Relaxed structures from a DFT study of interstitial H in a stack of amorphous HfO2 between Ru(0001) electrodes

They can include metastable forms and reference structures, such as a clean host or a free molecule. Learned potentials proposed many of the starting structures, and made any amorphous part.

A periodic cell (HHf43O86Ru75), relaxed in r2SCAN:
205
Lattice="9.7515 0 0 0.3751 9.7442 0 0.8912 0.2495 27.3937" pbc="T T T"
Ru 9.473 0.321 0.032
Ru 2.318 0.957 0.04
Ru 7.578 2.277 0.03
Ru 5.764 4.163 0.003
Ru 9.083 7.39 0.015
Ru 1.938 8.121 -0.002
Ru 0.411 2.823 0.112
Ru 8.314 4.799 0.053
Ru 3.837 0.484 2.039
Ru 6.449 1.144 2.021
Ru 4.58 3.094 2.024
Ru 2.708 5.069 1.983
Ru 5.319 5.717 1.992
Ru 7.946 6.338 2.034
Ru 0.837 6.979 2.022
Ru 3.468 7.64 1.998
Ru 6.09 8.295 1.984
Ru 8.701 8.935 2.047
Ru 9.082 1.78 2.121
Ru 1.955 2.437 2.141
Ru 7.215 3.725 2.12
Ru 9.844 4.402 2.108
Ru 1.592 9.588 2.056
Ru 9.459 0.268 4.22
Ru 2.348 0.911 4.209
Ru 4.969 1.566 4.179
Ru 7.579 2.2 4.208
Ru 0.453 2.876 4.216
Ru 3.083 3.57 4.176
Ru 5.696 4.214 4.159
Ru 8.347 4.833 4.197
Ru 1.234 5.497 4.197
Ru 3.838 6.129 4.177
Ru 6.426 6.763 4.158
Ru 9.129 7.421 4.179
Ru 1.964 8.07 4.205
Ru 4.588 8.728 4.184
Ru 7.191 9.403 4.165
H 7.584 7.858 5.242
Ru 3.827 0.473 6.349
Ru 1.969 2.44 6.307
Ru 4.59 3.103 6.278
Ru 7.187 3.729 6.297
Ru 9.835 4.396 6.333
Ru 2.712 5.058 6.339
Ru 3.463 7.645 6.335
Ru 6.456 1.143 6.36
Ru 9.085 1.781 6.363
Ru 5.333 5.693 6.361
Ru 7.974 6.291 6.358
Ru 0.836 6.995 6.378
Ru 6.038 8.3 6.384
Ru 8.71 8.958 6.412
Ru 1.569 9.593 6.357
Ru 3.14 3.538 8.303
Ru 2.331 0.951 8.45
Ru 4.963 1.656 8.368
Ru 7.518 2.257 8.383
Ru 0.546 2.863 8.366
Ru 5.691 4.164 8.368
Ru 8.335 4.737 8.371
Ru 6.508 6.787 8.437
Ru 9.067 7.374 8.421
Ru 1.969 8.11 8.389
Ru 4.53 8.731 8.449
Ru 9.436 0.215 8.51
Ru 1.216 5.475 8.46
Ru 3.835 6.108 8.505
Ru 7.112 9.448 8.452
O 1.619 2.103 10.148
O 8.747 3.507 10.272
O 7.639 7.086 10.324
O 6.47 0.272 10.532
O 1.247 5.289 10.618
O 9.204 0.188 10.8
O 3.701 5.898 10.775
Hf 2.119 7.279 10.942
Hf 8.894 5.503 10.99
Hf 2.757 3.771 11.127
Hf 5.667 6.287 11.106
Hf 4.496 0.217 11.206
Hf 9.671 2.067 11.288
Hf 8.117 8.737 11.544
O 4.084 2.167 11.579
O 6.984 4.903 11.631
O 9.908 7.361 11.661
O 3.011 9.021 11.69
O 5.833 8.158 11.863
O 1.218 3.231 12.306
O 3.511 4.246 12.924
O 9.186 4.923 12.965
O 2.246 7.003 13.135
O 7.971 7.092 13.145
O 5.347 6.061 13.189
O 4.48 0.32 13.336
O 9.155 1.789 13.332
O 7.615 9.519 13.394
Hf 4.367 2.471 13.734
O 6.234 3.094 13.711
Hf 7.213 4.793 13.729
Hf 10.024 6.671 13.763
Hf 2.83 9.293 13.78
O 2.246 1.563 13.899
Hf 6.202 7.951 13.942
Hf 0.824 2.965 14.347
Hf 3.573 5.859 14.31
O 10.441 8.775 14.382
O 1.478 5.017 14.587
O 4.249 7.942 14.616
Hf 8.395 0.612 14.83
O 6.755 6.185 15.192
O 8.614 3.919 15.255
O 4.231 4.229 15.292
O 4.367 1.621 15.691
O 9.553 6.63 15.802
O 6.439 8.687 15.882
O 2.675 9.479 15.874
O 9.871 1.582 15.975
O 7.288 1.558 16.21
O 2.588 6.771 16.167
O 1.927 3.141 16.264
Hf 1.122 8.35 16.538
O 8.855 8.95 16.484
Hf 4.651 9.482 16.471
Hf 1.332 5.133 16.671
Hf 7.602 7.09 16.759
Hf 4.025 3.176 16.968
Hf 7.954 3.384 17.051
O 5.937 3.59 17.696
O 5.332 6.53 17.67
Hf 0.993 1.946 17.83
O 3.076 4.802 17.838
O 9.924 3.95 17.939
O 7.855 5.376 17.855
Hf 7.453 0.296 17.952
O 5.49 0.682 17.98
O 1.007 6.69 18.077
O 3.872 8.789 18.154
O 1.068 9.632 18.176
O 3.013 1.818 18.263
Hf 3.35 6.823 18.366
O 8.508 1.976 18.485
O 7.484 8.124 18.517
Hf 6.019 5.214 18.986
Hf 4.329 0.791 19.654
Hf 9.601 5.518 19.703
O 4.308 6.051 20.041
O 2.439 7.579 20.04
O 8.631 9.763 20.068
O 7.352 6.152 20.226
Hf 1.03 9.017 20.207
O 1.556 4.831 20.304
O 10.412 1.587 20.403
O 8.473 3.953 20.375
O 5.545 8.762 20.407
O 9.518 7.439 20.452
O 6.153 1.456 20.622
O 5.636 4.078 20.652
Hf 7.468 8.118 20.698
Hf 8.344 2.005 20.811
O 3.204 9.737 20.788
O 3.609 2.476 20.874
Hf 3.229 4.561 21.293
Hf 4.024 7.781 21.379
Hf 7.041 5.033 21.974
Hf 2.014 1.45 22.064
Hf 5.331 2.431 22.221
O 5.904 6.857 22.173
O 1.236 9.291 22.218
O 2.958 6.244 22.421
O 7.317 3.034 22.457
O 8.895 5.674 22.48
O 8.884 1.29 22.747
O 2.02 3.45 22.698
O 7.714 8.595 22.74
O 4.766 4.25 22.924
O 3.98 1.16 22.99
O 4.082 8.344 23.362
Hf 9.437 9.113 23.572
O 6.956 5.339 24.09
O 10.381 7.406 24.08
Hf 6.184 7.469 24.121
O 1.721 1.283 24.152
Hf 2.652 6.905 24.297
Hf 7.994 2.229 24.368
O 5.989 2.36 24.428
Hf 9.133 5.793 24.424
O 9.364 3.681 24.474
Hf 3.548 0.244 24.742
Hf 1.648 3.256 24.712
Hf 5.335 4.294 24.939
O 4.602 6.303 25.037
O 1.607 5.335 25.063
O 8.466 0.423 25.184
O 7.941 7.372 25.176
O 5.69 9.099 25.243
O 3.561 3.479 25.305
O 2.623 8.595 25.39
Ru 5.868 1.868 27.344
Ru 2.014 5.667 27.312
Ru 4.715 6.352 27.275
Ru 7.433 7.02 27.272
Ru 5.508 9.009 27.322
Ru 8.162 9.686 27.313
Ru 3.889 3.728 27.381

A periodic cell (HHf43O86Ru75), relaxed in r2SCAN:
205
Lattice="9.7515 0 0 0.3751 9.7442 0 0.8912 0.2495 27.3937" pbc="T T T"
Ru 9.499 0.323 0.027
Ru 2.338 0.957 0.045
Ru 7.594 2.276 0.033
Ru 5.78 4.163 0.001
Ru 8.334 4.794 0.042
Ru 9.107 7.384 0.009
Ru 1.957 8.117 0.003
Ru 0.43 2.822 0.117
Ru 3.859 0.482 2.045
Ru 6.468 1.144 2.024
Ru 4.602 3.093 2.028
Ru 2.728 5.069 1.988
Ru 5.337 5.714 1.993
Ru 7.97 6.308 2.02
Ru 0.859 6.977 2.025
Ru 3.49 7.64 2.003
Ru 6.091 8.299 1.967
Ru 8.737 8.952 2.033
Ru 9.103 1.778 2.127
Ru 1.976 2.436 2.146
Ru 7.236 3.727 2.125
Ru 9.863 4.403 2.115
Ru 1.612 9.588 2.06
H 7.606 7.861 3.177
Ru 9.481 0.269 4.231
Ru 2.371 0.911 4.215
Ru 4.992 1.566 4.186
Ru 7.601 2.2 4.213
Ru 0.476 2.875 4.22
Ru 3.105 3.569 4.18
Ru 5.717 4.214 4.164
Ru 8.368 4.832 4.209
Ru 1.256 5.498 4.202
Ru 3.861 6.129 4.184
Ru 6.446 6.76 4.213
Ru 9.152 7.42 4.23
Ru 1.986 8.07 4.21
Ru 4.611 8.728 4.195
Ru 7.214 9.404 4.224
Ru 1.992 2.442 6.311
Ru 4.612 3.103 6.281
Ru 7.206 3.729 6.302
Ru 9.859 4.395 6.337
Ru 2.734 5.056 6.342
Ru 7.989 6.318 6.345
Ru 3.485 7.645 6.341
Ru 3.85 0.473 6.357
Ru 6.481 1.143 6.366
Ru 9.107 1.784 6.367
Ru 5.357 5.694 6.367
Ru 0.855 6.998 6.381
Ru 6.081 8.294 6.37
Ru 8.715 8.942 6.394
Ru 1.593 9.593 6.363
Ru 3.164 3.539 8.309
Ru 4.987 1.656 8.374
Ru 7.548 2.259 8.388
Ru 0.57 2.861 8.367
Ru 5.714 4.167 8.373
Ru 8.356 4.74 8.364
Ru 6.532 6.793 8.434
Ru 9.087 7.379 8.413
Ru 1.991 8.111 8.392
Ru 4.556 8.729 8.444
Ru 7.136 9.441 8.449
Ru 9.453 0.216 8.5
Ru 2.352 0.951 8.457
Ru 1.232 5.472 8.463
Ru 3.853 6.111 8.51
O 1.61 2.095 10.153
O 8.734 3.506 10.271
O 7.62 7.081 10.331
O 6.455 0.27 10.528
O 1.239 5.288 10.62
O 9.194 0.185 10.803
O 3.693 5.901 10.775
Hf 2.107 7.279 10.944
Hf 8.882 5.5 10.991
Hf 2.745 3.768 11.127
Hf 5.658 6.287 11.107
Hf 4.48 0.216 11.208
Hf 9.659 2.064 11.287
Hf 8.103 8.738 11.543
O 4.073 2.167 11.583
O 6.972 4.899 11.632
O 9.893 7.359 11.658
O 2.995 9.024 11.691
O 5.815 8.159 11.864
O 1.203 3.232 12.305
O 3.496 4.246 12.924
O 9.173 4.925 12.965
O 2.231 7.003 13.134
O 7.957 7.094 13.145
O 5.334 6.061 13.188
O 4.465 0.32 13.339
O 9.14 1.791 13.331
O 7.6 9.522 13.392
Hf 4.352 2.472 13.736
O 6.22 3.095 13.714
Hf 7.198 4.793 13.73
Hf 10.009 6.673 13.764
Hf 2.815 9.294 13.781
O 2.231 1.565 13.9
Hf 6.186 7.953 13.942
Hf 0.81 2.966 14.347
Hf 3.559 5.859 14.309
O 10.427 8.776 14.382
O 1.463 5.018 14.587
O 4.233 7.941 14.615
Hf 8.379 0.614 14.829
O 6.739 6.187 15.192
O 8.599 3.921 15.256
O 4.216 4.23 15.292
O 4.352 1.623 15.693
O 9.538 6.632 15.802
O 6.423 8.689 15.881
O 2.66 9.48 15.875
O 9.856 1.583 15.974
O 7.273 1.56 16.21
O 2.572 6.773 16.167
O 1.912 3.143 16.265
Hf 1.107 8.352 16.538
O 8.84 8.952 16.483
Hf 4.637 9.485 16.473
Hf 1.316 5.135 16.671
Hf 7.586 7.091 16.76
Hf 4.011 3.179 16.969
Hf 7.939 3.386 17.052
O 5.922 3.592 17.698
O 5.318 6.532 17.671
Hf 0.979 1.948 17.83
O 3.061 4.805 17.838
O 9.91 3.953 17.94
O 7.839 5.378 17.854
Hf 7.44 0.299 17.952
O 5.476 0.683 17.981
O 0.993 6.692 18.078
O 3.857 8.79 18.155
O 1.053 9.634 18.176
O 2.998 1.82 18.264
Hf 3.336 6.825 18.368
O 8.495 1.978 18.484
O 7.47 8.126 18.517
Hf 6.005 5.217 18.987
Hf 4.317 0.795 19.656
Hf 9.591 5.521 19.707
O 4.296 6.055 20.041
O 2.425 7.581 20.043
O 8.618 9.765 20.068
O 7.342 6.154 20.225
Hf 1.018 9.021 20.209
O 1.546 4.834 20.307
O 10.401 1.588 20.403
O 8.46 3.955 20.374
O 5.532 8.766 20.407
O 9.505 7.443 20.452
O 6.142 1.46 20.622
O 5.623 4.082 20.655
Hf 7.456 8.12 20.697
Hf 8.332 2.006 20.812
O 3.192 9.74 20.788
O 3.598 2.478 20.877
Hf 3.22 4.564 21.297
Hf 4.012 7.785 21.381
Hf 7.034 5.036 21.974
Hf 2.002 1.453 22.066
Hf 5.322 2.435 22.223
O 5.896 6.859 22.172
O 1.226 9.293 22.219
O 2.95 6.247 22.423
O 7.308 3.037 22.457
O 8.889 5.676 22.477
O 8.876 1.291 22.748
O 2.012 3.452 22.701
O 7.704 8.599 22.738
O 4.759 4.253 22.928
O 3.971 1.162 22.99
O 4.074 8.348 23.363
Hf 9.427 9.112 23.574
O 6.952 5.342 24.089
O 10.379 7.409 24.082
Hf 6.18 7.472 24.119
O 1.715 1.285 24.156
Hf 2.649 6.908 24.301
Hf 7.988 2.232 24.368
O 5.984 2.363 24.428
Hf 9.13 5.796 24.423
O 9.358 3.683 24.479
Hf 3.542 0.247 24.743
Hf 1.645 3.259 24.717
Hf 5.332 4.297 24.943
O 4.601 6.306 25.037
O 1.607 5.335 25.061
O 8.459 0.426 25.183
O 7.942 7.38 25.167
O 5.687 9.103 25.239
O 3.559 3.479 25.309
O 2.621 8.597 25.397
Ru 5.89 1.868 27.346
Ru 2.035 5.669 27.317
Ru 4.731 6.35 27.276
Ru 7.447 7.013 27.266
Ru 5.523 9.01 27.316
Ru 8.177 9.692 27.311
Ru 3.906 3.727 27.386

A periodic cell (HHf43O86Ru75), relaxed in r2SCAN:
205
Lattice="9.7515 0 0 0.3751 9.7442 0 0.8912 0.2495 27.3937" pbc="T T T"
Ru 9.467 0.32 0.032
Ru 2.31 0.957 0.036
Ru 7.572 2.28 0.032
Ru 5.759 4.165 0.004
Ru 9.078 7.395 0.014
Ru 1.935 8.122 -0.002
Ru 0.405 2.825 0.111
Ru 8.308 4.799 0.051
Ru 3.831 0.492 2.035
Ru 6.447 1.141 2.024
Ru 4.574 3.096 2.022
Ru 2.702 5.068 1.979
Ru 5.318 5.719 1.99
Ru 7.948 6.34 2.033
Ru 0.828 6.984 2.023
Ru 3.462 7.641 1.992
Ru 6.092 8.299 1.984
Ru 9.077 1.781 2.124
Ru 1.95 2.439 2.138
Ru 7.211 3.727 2.119
Ru 9.836 4.405 2.109
Ru 8.694 8.936 2.052
Ru 1.585 9.589 2.055
Ru 9.445 0.262 4.223
Ru 2.342 0.913 4.208
Ru 4.964 1.571 4.179
Ru 7.573 2.205 4.21
Ru 0.45 2.876 4.216
Ru 3.076 3.573 4.175
Ru 5.698 4.206 4.154
Ru 8.335 4.845 4.2
Ru 1.232 5.497 4.195
Ru 3.803 6.109 4.152
Ru 6.484 6.78 4.158
Ru 9.088 7.434 4.201
Ru 1.952 8.077 4.201
Ru 4.583 8.761 4.16
Ru 7.205 9.378 4.19
H 4.952 7.207 5.233
Ru 1.963 2.442 6.308
Ru 4.584 3.109 6.276
Ru 7.177 3.733 6.298
Ru 9.828 4.399 6.331
Ru 2.702 5.052 6.342
Ru 7.967 6.318 6.338
Ru 3.819 0.482 6.352
Ru 6.455 1.14 6.358
Ru 9.078 1.786 6.362
Ru 5.341 5.67 6.376
Ru 0.824 7.002 6.372
Ru 3.429 7.655 6.359
Ru 6.077 8.317 6.386
Ru 8.684 8.942 6.387
Ru 1.564 9.592 6.355
Ru 3.135 3.538 8.309
Ru 4.956 1.654 8.366
Ru 7.518 2.259 8.382
Ru 0.536 2.864 8.364
Ru 5.687 4.167 8.379
Ru 8.328 4.745 8.364
Ru 6.51 6.788 8.433
Ru 9.057 7.378 8.411
Ru 1.956 8.115 8.395
Ru 4.528 8.741 8.449
Ru 9.427 0.219 8.497
Ru 2.326 0.95 8.45
Ru 1.21 5.477 8.46
Ru 3.826 6.107 8.509
Ru 7.113 9.448 8.453
O 1.62 2.107 10.145
O 8.749 3.505 10.269
O 7.643 7.086 10.325
O 6.471 0.273 10.532
O 1.248 5.288 10.618
O 9.204 0.189 10.798
O 3.702 5.899 10.781
Hf 2.123 7.279 10.947
Hf 8.898 5.502 10.988
Hf 2.76 3.773 11.13
Hf 5.67 6.285 11.105
Hf 4.499 0.217 11.209
Hf 9.674 2.065 11.288
Hf 8.12 8.737 11.544
O 4.086 2.167 11.581
O 6.989 4.903 11.632
O 9.911 7.361 11.662
O 3.014 9.022 11.692
O 5.836 8.157 11.863
O 1.221 3.229 12.307
O 3.515 4.245 12.927
O 9.191 4.923 12.964
O 2.25 7.002 13.138
O 7.976 7.092 13.149
O 5.351 6.06 13.189
O 4.485 0.319 13.338
O 9.16 1.787 13.332
O 7.619 9.519 13.394
Hf 4.371 2.47 13.735
O 6.238 3.094 13.711
Hf 7.217 4.793 13.73
Hf 10.028 6.669 13.765
Hf 2.834 9.292 13.783
O 2.251 1.562 13.901
Hf 6.206 7.951 13.942
Hf 0.829 2.963 14.349
Hf 3.578 5.857 14.312
O 10.445 8.774 14.384
O 1.482 5.015 14.589
O 4.253 7.941 14.619
Hf 8.4 0.61 14.83
O 6.758 6.183 15.193
O 8.619 3.918 15.255
O 4.236 4.228 15.294
O 4.372 1.619 15.692
O 9.557 6.629 15.803
O 6.445 8.686 15.882
O 2.679 9.477 15.877
O 9.875 1.581 15.976
O 7.293 1.556 16.21
O 2.593 6.769 16.168
O 1.932 3.139 16.265
Hf 1.126 8.348 16.539
O 8.86 8.949 16.485
Hf 4.656 9.48 16.472
Hf 1.337 5.131 16.672
Hf 7.607 7.088 16.76
Hf 4.031 3.174 16.969
Hf 7.959 3.382 17.051
O 5.943 3.588 17.695
O 5.336 6.529 17.67
Hf 0.998 1.944 17.831
O 3.082 4.8 17.84
O 9.929 3.949 17.939
O 7.86 5.375 17.855
Hf 7.458 0.295 17.952
O 5.494 0.681 17.981
O 1.012 6.689 18.078
O 3.877 8.788 18.155
O 1.073 9.63 18.177
O 3.017 1.816 18.264
Hf 3.355 6.821 18.367
O 8.513 1.974 18.485
O 7.489 8.122 18.518
Hf 6.024 5.213 18.985
Hf 4.334 0.789 19.654
Hf 9.605 5.516 19.705
O 4.314 6.051 20.041
O 2.443 7.577 20.042
O 8.635 9.761 20.068
O 7.355 6.151 20.226
Hf 1.034 9.016 20.209
O 1.561 4.829 20.304
O 10.417 1.587 20.403
O 8.475 3.951 20.372
O 5.549 8.761 20.407
O 9.522 7.438 20.452
O 6.158 1.454 20.622
O 5.64 4.076 20.65
Hf 7.473 8.117 20.698
Hf 8.348 2.004 20.81
O 3.208 9.736 20.788
O 3.614 2.474 20.875
Hf 3.234 4.56 21.293
Hf 4.029 7.78 21.38
Hf 7.042 5.032 21.974
Hf 2.018 1.45 22.064
Hf 5.335 2.429 22.221
O 5.909 6.857 22.174
O 1.239 9.292 22.218
O 2.964 6.241 22.421
O 7.321 3.034 22.456
O 8.898 5.67 22.476
O 8.887 1.289 22.748
O 2.027 3.45 22.699
O 7.72 8.597 22.74
O 4.776 4.251 22.922
O 3.984 1.159 22.991
O 4.082 8.344 23.361
Hf 9.442 9.114 23.575
O 6.962 5.339 24.09
O 10.386 7.404 24.071
Hf 6.191 7.469 24.122
O 1.725 1.283 24.153
Hf 2.656 6.903 24.297
Hf 7.999 2.23 24.367
O 5.994 2.361 24.429
Hf 9.138 5.793 24.42
O 9.368 3.681 24.474
Hf 3.549 0.24 24.741
Hf 1.652 3.255 24.713
Hf 5.341 4.295 24.939
O 4.606 6.303 25.035
O 1.606 5.335 25.063
O 8.473 0.427 25.188
O 7.95 7.376 25.171
O 5.693 9.1 25.241
O 3.565 3.485 25.302
O 2.622 8.594 25.388
Ru 5.868 1.869 27.343
Ru 2.01 5.669 27.312
Ru 4.712 6.353 27.271
Ru 7.431 7.024 27.273
Ru 5.505 9.011 27.318
Ru 8.156 9.686 27.316
Ru 3.885 3.729 27.376

A periodic cell (HHf43O86Ru75), relaxed in r2SCAN:
205
Lattice="9.7515 0 0 0.3751 9.7442 0 0.8912 0.2495 27.3937" pbc="T T T"
Ru 9.475 0.314 0.029
Ru 2.321 0.953 0.04
Ru 7.576 2.274 0.03
Ru 5.764 4.16 0.006
Ru 8.316 4.795 0.05
Ru 9.084 7.385 0.013
Ru 0.416 2.819 0.106
Ru 3.842 0.481 2.04
Ru 6.453 1.135 2.024
Ru 4.582 3.091 2.027
Ru 2.712 5.062 1.982
Ru 5.325 5.717 1.996
Ru 7.945 6.332 2.034
Ru 0.838 6.975 2.02
Ru 3.474 7.635 1.997
Ru 6.095 8.29 1.988
Ru 8.696 8.93 2.046
Ru 9.083 1.781 2.114
Ru 1.958 2.435 2.137
Ru 7.218 3.72 2.122
Ru 9.845 4.396 2.106
Ru 1.597 9.585 2.052
Ru 9.444 0.294 4.197
Ru 2.359 0.917 4.207
Ru 4.974 1.562 4.18
Ru 7.585 2.193 4.208
Ru 0.458 2.87 4.215
Ru 3.086 3.566 4.176
Ru 5.701 4.207 4.16
Ru 8.344 4.839 4.198
Ru 1.243 5.483 4.192
Ru 3.838 6.129 4.176
Ru 6.46 6.78 4.184
Ru 9.069 7.401 4.176
Ru 2.008 8.055 4.18
Ru 4.598 8.716 4.187
Ru 7.198 9.367 4.188
H 10.212 8.499 5.255
Ru 3.832 0.469 6.349
Ru 1.973 2.437 6.309
Ru 4.592 3.1 6.276
Ru 7.191 3.723 6.296
Ru 9.84 4.39 6.332
Ru 2.716 5.051 6.339
Ru 7.965 6.307 6.34
Ru 3.476 7.636 6.342
Ru 6.463 1.131 6.356
Ru 9.086 1.784 6.366
Ru 5.34 5.692 6.356
Ru 0.841 6.965 6.397
Ru 6.067 8.291 6.361
Ru 8.67 8.94 6.408
Ru 1.593 9.608 6.382
Ru 3.146 3.534 8.306
Ru 4.969 1.653 8.364
Ru 7.525 2.252 8.382
Ru 0.549 2.858 8.368
Ru 5.696 4.161 8.363
Ru 8.337 4.734 8.366
Ru 6.513 6.787 8.427
Ru 9.061 7.364 8.418
Ru 1.979 8.102 8.396
Ru 4.538 8.726 8.44
Ru 7.118 9.437 8.449
Ru 9.434 0.219 8.504
Ru 2.342 0.947 8.463
Ru 1.217 5.469 8.47
Ru 3.839 6.105 8.507
O 1.617 2.098 10.152
O 8.746 3.511 10.27
O 7.63 7.085 10.326
O 6.458 0.267 10.523
O 1.246 5.289 10.627
O 9.195 0.191 10.804
O 3.7 5.898 10.775
Hf 2.116 7.278 10.945
Hf 8.891 5.504 10.989
Hf 2.755 3.77 11.127
Hf 5.666 6.287 11.105
Hf 4.486 0.217 11.208
Hf 9.667 2.068 11.288
Hf 8.111 8.738 11.543
O 4.082 2.168 11.583
O 6.982 4.903 11.632
O 9.903 7.362 11.66
O 3.004 9.023 11.693
O 5.825 8.159 11.863
O 1.214 3.231 12.307
O 3.508 4.247 12.925
O 9.184 4.926 12.965
O 2.242 7.004 13.137
O 7.967 7.096 13.146
O 5.345 6.062 13.188
O 4.477 0.321 13.337
O 9.151 1.792 13.332
O 7.611 9.523 13.392
Hf 4.364 2.473 13.735
O 6.232 3.096 13.713
Hf 7.21 4.795 13.73
Hf 10.02 6.673 13.764
Hf 2.826 9.295 13.783
O 2.244 1.565 13.902
Hf 6.197 7.954 13.941
Hf 0.822 2.967 14.348
Hf 3.571 5.86 14.31
O 10.438 8.778 14.383
O 1.475 5.019 14.588
O 4.245 7.943 14.617
Hf 8.391 0.615 14.829
O 6.752 6.188 15.192
O 8.612 3.923 15.256
O 4.229 4.232 15.293
O 4.365 1.623 15.692
O 9.551 6.633 15.803
O 6.437 8.69 15.88
O 2.673 9.481 15.877
O 9.869 1.585 15.975
O 7.286 1.561 16.211
O 2.585 6.774 16.168
O 1.925 3.143 16.265
Hf 1.119 8.353 16.539
O 8.852 8.953 16.484
Hf 4.65 9.485 16.472
Hf 1.33 5.136 16.672
Hf 7.599 7.093 16.759
Hf 4.024 3.179 16.969
Hf 7.953 3.387 17.052
O 5.936 3.593 17.697
O 5.331 6.534 17.67
Hf 0.992 1.949 17.829
O 3.076 4.805 17.839
O 9.923 3.953 17.94
O 7.853 5.379 17.853
Hf 7.453 0.299 17.953
O 5.489 0.685 17.98
O 1.005 6.693 18.079
O 3.872 8.792 18.156
O 1.066 9.635 18.177
O 3.012 1.821 18.264
Hf 3.349 6.827 18.366
O 8.508 1.978 18.485
O 7.483 8.127 18.518
Hf 6.018 5.218 18.985
Hf 4.33 0.795 19.655
Hf 9.603 5.521 19.707
O 4.309 6.057 20.04
O 2.438 7.583 20.041
O 8.63 9.766 20.069
O 7.352 6.155 20.225
Hf 1.03 9.021 20.209
O 1.558 4.834 20.305
O 10.412 1.59 20.404
O 8.471 3.956 20.372
O 5.546 8.767 20.408
O 9.518 7.443 20.453
O 6.155 1.46 20.622
O 5.634 4.082 20.651
Hf 7.469 8.121 20.7
Hf 8.344 2.008 20.811
O 3.204 9.74 20.788
O 3.61 2.478 20.875
Hf 3.233 4.564 21.294
Hf 4.025 7.786 21.38
Hf 7.039 5.037 21.973
Hf 2.016 1.454 22.065
Hf 5.333 2.434 22.222
O 5.907 6.862 22.173
O 1.237 9.295 22.219
O 2.961 6.246 22.421
O 7.319 3.038 22.456
O 8.896 5.675 22.475
O 8.881 1.291 22.747
O 2.025 3.454 22.699
O 7.717 8.598 22.742
O 4.772 4.254 22.924
O 3.982 1.163 22.991
O 4.083 8.348 23.363
Hf 9.44 9.116 23.576
O 6.96 5.343 24.088
O 10.385 7.406 24.075
Hf 6.189 7.473 24.121
O 1.722 1.286 24.152
Hf 2.656 6.907 24.298
Hf 7.998 2.232 24.368
O 5.993 2.363 24.427
Hf 9.136 5.795 24.42
O 9.368 3.684 24.47
Hf 3.549 0.245 24.743
Hf 1.652 3.259 24.713
Hf 5.341 4.297 24.941
O 4.606 6.306 25.036
O 1.61 5.337 25.062
O 8.472 0.429 25.188
O 7.947 7.375 25.175
O 5.692 9.102 25.243
O 3.566 3.482 25.302
O 2.621 8.598 25.388
Ru 5.872 1.866 27.347
Ru 2.019 5.664 27.315
Ru 4.716 6.348 27.274
Ru 7.436 7.02 27.274
Ru 5.509 9.006 27.322
Ru 8.162 9.68 27.317
Ru 3.893 3.724 27.378
Ru 2.834 8.365 27.389
